Relaxed crystal structures

Li2PbSiS4 (I-42m), relaxed in HSE06:
{"group": "I-42m", "cell": {"a": 6.456, "c": 7.774}, "sites": [["Li", "4d", 0, 0.5, 0.25], ["Pb", "2a", 0, 0, 0], ["Si", "2b", 0, 0, 0.5], ["S", "8i", 0.1903, 0.1903, 0.3423]]}

Li3NbS4 (I-42m), relaxed in HSE06:
{"group": "I-42m", "cell": {"a": 5.632, "c": 10.958}, "sites": [["Li", "4d", 0, 0.5, 0.25], ["Li", "2a", 0, 0, 0], ["Nb", "2b", 0, 0, 0.5], ["S", "8i", 0.2334, 0.2334, 0.3805]]}

Li2S2 (I4/mcm), relaxed in HSE06:
{"group": "I4/mcm", "cell": {"a": 6.213, "c": 8.538}, "sites": [["Li", "4b", 0, 0.5, 0.25], ["Li", "4c", 0, 0, 0], ["S", "8h", 0.1211, 0.6211, 0]]}
